Relaxed surfaces of CsN21Ti24O6 (Cm)

Miller indices refer to the conventional cell with roughly a = 5.2 Å, b = 9.0 Å, c = 24.4 Å, beta = 94.1°. A slab's termination, or an adsorbate's site, needn't be the most stable one. Unless it was free, the lattice is the bulk crystal's, which may come from another functional.

A (20-3) slab (5 Cs, 105 N, 30 O and 120 Ti atoms), relaxed in r2SCAN with the first 98 atoms held:
260
Lattice="8.9673 0 0 4.4836 25.0257 0 0 0 28.8052" pbc="T T F"
N 1.503 7.754 12.141
N 4.484 7.756 12.126
N 7.464 7.754 12.141
O 4.484 15.332 12.231
O 7.479 15.328 12.241
O 10.456 15.328 12.241
Ti 1.493 1.4 12.334
Ti 4.484 1.404 12.332
Ti 7.474 1.4 12.334
Cs 8.967 12.632 12.457
N 5.979 20.078 12.53
N 8.967 20.078 12.531
N 11.956 20.078 12.53
Ti 2.976 6.354 12.672
Ti 5.992 6.354 12.672
Ti 8.967 6.35 12.686
N 0 0 12.874
N 2.989 -0.001 12.873
N 5.978 -0.001 12.873
Ti 4.484 18.669 13.078
Ti 7.467 18.673 13.066
Ti 10.468 18.673 13.066
N 1.495 4.945 13.215
N 7.473 4.945 13.215
N 4.484 4.952 13.218
Ti 5.974 23.624 13.413
Ti 8.967 23.624 13.414
Ti 11.96 23.624 13.413
O 2.988 9.696 13.507
O 5.98 9.696 13.507
O 8.967 9.695 13.512
N 5.979 17.27 13.611
N 8.967 17.273 13.61
N 11.956 17.27 13.611
Ti 2.988 3.551 13.758
Ti 5.979 3.551 13.758
Ti 8.967 3.559 13.757
N 4.484 22.233 13.955
N 7.474 22.234 13.958
N 10.461 22.234 13.958
Ti 4.484 8.449 14.09
Ti 7.471 8.543 14.109
Ti 10.464 8.543 14.109
Ti 4.484 15.893 14.143
Ti 7.46 15.889 14.163
Ti 10.474 15.889 14.163
N 1.493 2.167 14.302
N 4.484 2.167 14.301
N 7.474 2.167 14.302
Ti 8.967 20.837 14.499
Ti 5.977 20.852 14.503
Ti 11.957 20.852 14.503
N 8.967 7.131 14.639
N 2.981 7.129 14.654
N 5.987 7.129 14.654
O 8.967 14.708 14.744
Ti 2.991 0.775 14.847
Ti 5.977 0.775 14.847
Ti 8.967 0.779 14.844
O 2.995 14.704 14.753
O 5.972 14.704 14.753
Cs 4.484 12.007 14.969
N 4.484 19.453 15.044
N 7.472 19.453 15.043
N 10.463 19.453 15.043
Ti 1.508 5.73 15.185
Ti 4.484 5.726 15.199
Ti 7.459 5.73 15.185
N 5.978 24.401 15.385
N 8.967 24.401 15.387
N 11.957 24.401 15.385
Ti 5.984 18.049 15.578
Ti 8.967 18.045 15.59
Ti 11.95 18.049 15.578
N 2.989 4.32 15.728
N 5.978 4.32 15.728
N 8.967 4.327 15.73
Ti 4.484 23 15.927
Ti 7.477 22.999 15.925
Ti 10.458 22.999 15.925
O 4.484 9.071 16.024
O 7.471 9.071 16.02
O 10.463 9.071 16.02
N 4.484 16.649 16.122
N 7.472 16.645 16.123
N 10.463 16.645 16.123
Ti 1.495 2.926 16.27
Ti 4.484 2.934 16.27
Ti 7.472 2.926 16.27
N 5.977 21.61 16.47
N 8.967 21.609 16.468
N 11.957 21.61 16.47
Ti 8.967 7.825 16.602
Ti 2.987 7.918 16.622
Ti 5.98 7.918 16.622
Ti 2.977 15.265 16.675
Ti 5.99 15.265 16.675
Ti 8.967 15.268 16.655
N 1.494 5.961 8.362
N 4.484 5.959 8.369
N 7.474 5.961 8.362
O 8.967 10.643 8.427
O 3.005 10.684 8.458
O 5.963 10.684 8.458
Ti 5.978 24.761 8.6
Ti 8.967 24.761 8.599
Ti 11.956 24.761 8.6
Ti 2.991 4.847 8.829
Ti 5.976 4.847 8.829
Ti 8.967 4.845 8.829
N 8.967 18.333 8.762
N 5.984 18.355 8.768
N 11.951 18.355 8.768
N 4.484 23.474 8.887
N 7.473 23.474 8.886
N 10.462 23.474 8.886
Ti 4.484 9.777 9.164
Ti 7.464 9.858 9.164
Ti 10.47 9.858 9.164
N 1.493 3.341 9.264
N 4.484 3.339 9.262
N 7.474 3.341 9.264
Ti 7.458 17.236 9.253
Ti 10.477 17.236 9.253
Ti 4.484 17.254 9.273
Ti 5.977 22.145 9.614
Ti 8.967 22.142 9.612
Ti 11.957 22.145 9.614
N 2.983 8.366 9.673
N 5.984 8.366 9.673
N 8.967 8.363 9.685
Cs 4.484 13.311 9.682
Ti 2.99 2.086 9.836
Ti 5.978 2.086 9.836
Ti 8.967 2.088 9.836
O 3.002 15.907 9.763
O 5.965 15.907 9.763
O 8.967 15.913 9.807
Ti 1.5 6.969 9.985
Ti 4.484 6.954 10.017
Ti 7.468 6.969 9.985
N 4.484 20.756 10.009
N 7.474 20.753 10.009
N 10.46 20.753 10.009
N 1.495 0.621 10.355
N 4.484 0.623 10.354
N 7.472 0.621 10.355
Ti 5.979 19.397 10.392
Ti 8.967 19.378 10.379
Ti 11.955 19.397 10.392
N 2.983 5.578 10.676
N 5.985 5.578 10.676
N 8.967 5.58 10.676
O 4.484 10.332 10.933
O 7.476 10.343 10.95
O 10.458 10.343 10.95
Ti 4.484 24.267 10.943
Ti 7.476 24.264 10.943
Ti 10.459 24.264 10.943
N 4.484 17.937 11.095
N 7.475 17.924 11.087
N 10.459 17.924 11.087
Ti 1.499 4.17 11.297
Ti 4.484 4.174 11.299
Ti 7.468 4.17 11.297
N 5.977 22.852 11.467
N 8.967 22.853 11.467
N 11.958 22.852 11.467
Ti 8.967 9.048 11.625
Ti 2.991 9.102 11.644
Ti 5.976 9.102 11.644
Ti 8.967 16.432 11.62
Ti 2.988 16.477 11.662
Ti 5.979 16.477 11.662
N 2.989 2.775 11.784
N 5.978 2.775 11.784
N 8.967 2.778 11.783
Ti 4.484 21.453 12.047
Ti 7.478 21.463 12.042
Ti 10.456 21.463 12.042
N 2.991 1.545 16.82
N 5.976 1.545 16.82
N 8.967 1.547 16.82
Ti 7.468 20.232 16.947
Ti 10.467 20.232 16.947
Ti 4.484 20.228 16.953
N 1.508 6.483 17.129
N 4.484 6.49 17.126
N 7.46 6.483 17.129
Ti 1.493 0.155 17.298
Ti 4.484 0.154 17.3
Ti 7.475 0.155 17.298
O 4.484 14.068 17.264
O 7.472 14.067 17.27
O 10.463 14.067 17.27
Cs 8.967 11.348 17.449
N 5.98 18.842 17.529
N 8.967 18.841 17.534
N 11.955 18.842 17.529
Ti 2.981 5.078 17.666
Ti 5.986 5.078 17.666
Ti 8.967 5.074 17.667
N 4.484 23.748 17.919
N 7.474 23.747 17.92
N 10.461 23.747 17.92
Ti 4.484 17.443 18.047
Ti 7.468 17.428 18.042
Ti 10.467 17.428 18.042
N 1.495 3.679 18.245
N 4.484 3.684 18.244
N 7.472 3.679 18.245
O 2.993 8.43 18.572
O 5.974 8.43 18.572
O 8.967 8.419 18.551
N 2.987 16.028 18.62
N 5.98 16.028 18.62
N 8.967 16.024 18.624
Ti 5.979 22.308 18.622
Ti 8.967 22.307 18.626
Ti 11.955 22.308 18.622
Ti 2.987 2.207 18.773
Ti 5.98 2.207 18.773
Ti 8.967 2.21 18.773
Ti 1.489 7.146 18.986
Ti 4.484 7.107 18.992
Ti 7.478 7.146 18.986
Cs 4.484 10.968 19.001
N 4.484 20.938 18.988
N 7.473 20.936 18.988
N 10.462 20.936 18.988
Ti 4.484 14.521 19.202
Ti 7.468 14.46 19.212
Ti 10.467 14.46 19.212
N 1.495 0.959 19.337
N 4.484 0.96 19.336
N 7.473 0.959 19.337
Ti 5.976 19.527 19.391
Ti 8.967 19.524 19.386
Ti 11.958 19.527 19.391
N 2.988 5.866 19.729
N 5.979 5.866 19.729
N 8.967 5.872 19.728
O 3.006 13.532 19.747
O 5.961 13.532 19.747
O 8.967 13.505 19.714
Ti 4.484 24.467 19.756
Ti 7.472 24.466 19.757
Ti 10.463 24.466 19.757
Ti 1.496 4.54 20
Ti 4.484 4.526 20.003
Ti 7.471 4.54 20
N 4.484 18.212 20.109
N 7.474 18.205 20.099
N 10.46 18.205 20.099
N 5.978 23.357 20.232
N 8.967 23.357 20.233
N 11.957 23.357 20.232
Ti 5.98 16.91 20.369
Ti 8.967 16.899 20.364
Ti 11.955 16.91 20.369

A (11-2) slab (3 Cs, 63 N, 18 O and 72 Ti atoms), relaxed in r2SCAN with the first 56 atoms held:
156
Lattice="5.1774 0 0 0.8648 25.4094 0 0 0 29.2267" pbc="T T F"
N 1.725 2.339 12.465
N 2.589 7.463 12.451
N 0.853 17.508 12.49
N 1.728 22.631 12.476
Ti 3.456 1.176 12.824
Ti 4.312 6.29 12.819
Ti 2.588 16.414 12.829
Ti 3.453 21.473 12.834
O 4.316 15.392 13.141
N 0 0 13.186
N 0.865 5.108 13.176
O 1.731 10.021 13.233
N 5.178 20.305 13.193
Ti 2.59 3.935 13.538
Ti 3.46 9.053 13.513
Ti 2.588 24.236 13.547
Ti 1.721 19.126 13.565
N 4.315 2.78 13.892
N 5.179 7.903 13.88
Cs 2.59 12.91 13.903
N 3.457 17.95 13.927
N 4.317 23.071 13.906
Ti 0.86 1.615 14.249
Ti 1.724 6.724 14.235
Ti 5.177 16.761 14.282
Ti 0.865 21.905 14.263
N 2.589 0.44 14.613
N 3.452 5.547 14.605
O 1.724 15.832 14.573
N 2.59 20.744 14.621
O 4.309 10.458 14.656
Ti 5.177 4.374 14.966
Ti 0.85 9.495 14.952
Ti 4.306 19.559 14.976
Ti 5.18 24.671 14.975
N 1.726 3.218 15.323
N 2.59 8.338 15.308
N 0.868 18.386 15.339
N 1.726 23.509 15.334
Ti 3.451 2.054 15.681
Ti 4.323 7.165 15.669
Ti 2.591 17.201 15.712
Ti 3.451 22.352 15.69
N 5.177 0.879 16.042
N 0.863 5.986 16.033
O 4.314 16.27 15.997
O 1.731 10.894 16.08
N 5.178 21.177 16.053
Ti 2.589 4.829 16.391
Ti 3.46 9.938 16.393
Ti 1.74 20.003 16.417
Ti 2.591 25.115 16.406
N 5.178 8.781 16.737
N 4.313 3.657 16.751
N 3.442 18.826 16.776
N 4.316 23.949 16.762
N 3.615 16.191 8.345
N 4.563 21.318 8.306
Ti 1.917 4.948 8.73
Ti 1.875 25.254 8.745
O 1.586 14.186 8.774
Ti 5.167 15.215 8.795
Ti 0.962 20.265 8.762
N 3.481 3.846 8.939
N 3.445 24.176 8.935
O 4.508 8.71 9.019
N 2.575 19.051 8.966
Ti 4.083 17.796 9.346
Ti 4.995 22.924 9.257
Ti 5.089 2.675 9.37
Ti 0.843 7.727 9.422
N 1.687 1.437 9.551
N 2.604 6.559 9.55
N 0.812 16.631 9.675
N 1.728 21.733 9.652
Ti 2.557 15.394 9.79
Ti 3.525 20.626 9.797
Cs 5.375 11.597 9.898
Ti 3.389 0.275 10.02
Ti 4.287 5.369 10.014
N 0.884 4.21 10.282
O 4.277 14.485 10.267
N 5.167 19.424 10.277
N 0.867 24.527 10.273
O 1.791 9.123 10.375
Ti 3.466 8.143 10.497
Ti 2.542 2.966 10.619
Ti 1.685 18.256 10.687
Ti 2.559 23.307 10.671
N 4.318 1.913 11.013
N 5.2 7.007 11.029
N 3.431 17.078 11.044
N 4.31 22.205 11.02
Ti 0.831 0.721 11.426
Ti 1.736 5.795 11.415
Ti 5.238 15.902 11.526
Ti 0.849 21.028 11.457
N 3.467 4.66 11.748
O 1.737 14.954 11.675
O 4.321 9.553 11.808
N 2.594 19.867 11.775
N 3.461 24.969 11.756
Ti 5.199 3.524 12.088
Ti 4.35 18.707 12.09
Ti 5.214 23.815 12.065
Ti 0.849 8.605 12.158
Ti 1.696 7.581 17.138
Ti 5.203 17.716 17.075
Ti 0.842 22.77 17.14
Ti 0.83 2.474 17.162
O 1.723 16.742 17.416
N 2.58 1.321 17.471
N 3.449 6.423 17.455
N 2.574 21.629 17.481
O 4.307 11.328 17.554
Ti 0.826 10.363 17.702
Ti 4.344 0.16 17.802
Ti 5.192 5.263 17.771
Ti 4.309 20.499 17.81
N 1.731 4.087 18.206
N 2.61 9.215 18.18
N 0.843 19.283 18.204
N 1.723 24.377 18.216
Cs 5.091 14.287 18.315
Ti 4.35 8.037 18.539
Ti 3.482 2.981 18.554
Ti 3.497 23.319 18.609
Ti 2.564 18.119 18.746
O 4.252 17.175 18.839
N 0.872 6.866 18.946
N 5.157 22.078 18.946
N 5.175 1.764 18.954
O 1.762 11.8 18.951
Ti 1.785 0.606 19.208
Ti 1.747 20.916 19.211
Ti 2.517 5.665 19.433
Ti 3.487 10.877 19.436
N 4.313 4.559 19.575
N 5.234 9.662 19.556
N 3.44 19.732 19.667
N 4.352 24.854 19.676
Ti 5.192 18.548 19.812
Ti 1.949 8.499 19.887
Ti 0.949 23.613 19.857
Ti 1.043 3.368 19.968
O 1.55 17.63 20.229
N 2.596 2.114 20.292
N 3.462 7.238 20.257
N 2.559 22.439 20.29
Ti 0.879 11.1 20.427
O 4.445 12.093 20.431
Ti 4.166 1.036 20.483
Ti 5.081 6.028 20.466
Ti 4.122 21.339 20.497
N 1.477 4.973 20.922
N 2.418 10.096 20.882

A (112) slab (3 Cs, 63 N, 18 O and 72 Ti atoms), relaxed in r2SCAN with the first 55 atoms held:
156
Lattice="5.1774 0 0 0.8666 26.4466 0 0 0 28.6521" pbc="T T F"
N 3.442 12.006 12.226
Ti 0.865 15.98 12.308
N 3.453 19.94 12.387
N 2.59 1.423 12.545
Ti 0.866 23.889 12.461
O 4.312 9.38 12.726
Ti 1.74 13.136 12.715
N 4.317 17.099 12.792
Ti 1.728 21.069 12.874
N 4.319 25.017 12.946
Ti 0.849 2.534 13.024
Ti 2.588 10.277 13.106
N 5.178 14.266 13.2
Ti 2.588 18.219 13.274
O 4.308 3.46 13.423
N 5.18 22.187 13.356
Ti 2.588 26.149 13.44
N 0.868 11.411 13.607
Ti 3.451 15.395 13.685
N 0.864 19.347 13.76
Ti 3.454 23.298 13.833
N 5.177 0.834 13.92
O 1.725 8.791 14.094
Ti 4.31 12.542 14.093
N 1.726 16.508 14.164
Ti 4.32 20.477 14.247
N 1.729 24.425 14.319
Ti 3.459 1.938 14.408
Cs 2.589 5.815 14.439
Ti 5.179 9.685 14.481
N 2.589 13.681 14.574
Ti 5.18 17.625 14.644
N 2.59 21.596 14.728
O 1.73 2.87 14.79
Ti 5.178 25.562 14.8
N 3.456 10.828 14.964
Ti 0.864 14.803 15.058
N 3.454 18.757 15.132
Ti 0.865 22.721 15.212
N 2.589 0.243 15.294
Ti 1.716 11.958 15.448
O 4.316 8.199 15.468
N 4.316 15.917 15.536
Ti 1.725 19.887 15.616
N 4.317 23.834 15.69
Ti 0.87 1.357 15.76
Ti 2.587 9.179 15.893
N 5.178 13.089 15.947
Ti 2.591 17.035 16.021
N 5.18 21.006 16.1
O 4.319 2.274 16.174
Ti 2.6 24.968 16.178
N 0.853 10.232 16.344
Ti 3.453 14.206 16.426
N 0.864 18.165 16.505
Ti 3.298 17.747 8.395
N 5.851 21.716 8.4
N 4.984 3.178 8.56
Ti 3.297 25.656 8.56
O 1.57 11.177 8.664
N 1.729 18.786 8.729
Ti 4.23 14.918 8.813
N 0.861 0.25 8.858
Ti 4.344 22.739 8.904
N 2.586 16.032 9.026
Ti 3.439 4.125 9.135
O 1.828 5.124 9.223
Ti 5.213 12.066 9.179
Ti 5.366 20.043 9.191
N 2.608 23.972 9.172
Ti 4.521 1.471 9.35
N 3.471 13.223 9.456
Ti 0.919 17.155 9.601
N 3.481 21.16 9.671
N 2.624 2.595 9.826
Ti 0.912 25.077 9.77
O 4.261 10.577 10
Ti 1.792 14.378 10.018
N 4.307 18.308 9.99
Ti 1.76 22.288 9.989
Ti 0.877 3.781 10.094
N 4.318 26.201 10.148
Cs 0.276 7.662 10.235
Ti 2.581 11.524 10.186
N 5.166 15.44 10.456
Ti 2.641 19.49 10.504
N 5.176 23.352 10.594
Ti 1.758 0.896 10.69
O 4.351 4.67 10.665
N 0.866 12.624 10.849
Ti 3.458 16.592 10.97
N 0.881 20.531 10.989
Ti 3.465 24.492 11.141
N 5.188 2.006 11.158
O 1.713 10.002 11.365
Ti 4.315 13.748 11.41
N 1.717 17.706 11.419
Ti 4.329 21.66 11.543
N 1.713 25.601 11.57
Ti 3.405 3.089 11.738
Ti 5.193 10.935 11.786
N 2.582 14.868 11.838
Ti 5.14 18.791 11.852
Ti 4.276 0.274 12.007
O 1.712 4.034 12.027
N 2.589 22.776 11.968
Ti 3.491 22.151 16.622
N 0.872 26.089 16.659
Ti 4.302 11.368 16.791
O 1.753 7.607 16.881
N 1.735 15.319 16.905
Ti 4.298 19.278 16.934
Ti 3.415 0.77 17.107
Ti 5.271 8.507 17.116
N 1.742 23.231 17.062
N 2.559 12.492 17.329
Ti 5.183 16.432 17.346
O 1.726 1.667 17.53
N 2.573 20.404 17.494
Ti 5.188 24.352 17.499
N 3.432 9.656 17.745
Ti 0.808 13.556 17.811
N 3.458 17.581 17.881
Ti 0.811 21.436 17.972
N 3.478 25.495 18.032
O 4.307 6.99 18.226
Ti 1.639 10.813 18.303
N 4.321 14.723 18.319
Cs 0.183 3.967 18.521
Ti 1.69 18.639 18.489
N 4.332 22.628 18.488
Ti 0.88 0.11 18.688
N 5.119 11.883 18.689
Ti 2.554 15.839 18.701
Ti 2.61 7.853 18.824
N 5.152 19.771 18.812
O 4.379 1.086 18.892
Ti 2.544 23.758 18.859
N 0.848 9.071 19.045
Ti 3.298 12.973 19.103
N 0.853 16.96 19.312
Ti 3.265 20.883 19.29
Ti 4.164 10.225 19.477
N 0.862 24.886 19.455
N 1.714 14.244 19.59
Ti 4.291 18.189 19.569
O 1.628 6.545 19.697
N 1.723 22.138 19.749
Ti 4.295 26.06 19.71
Ti 5.205 7.56 19.768
N 2.708 11.342 19.887
Ti 5.341 15.284 19.925
N 2.782 19.212 20.075
Ti 5.34 23.194 20.071
O 1.887 0.461 20.227
N 3.664 8.473 20.314
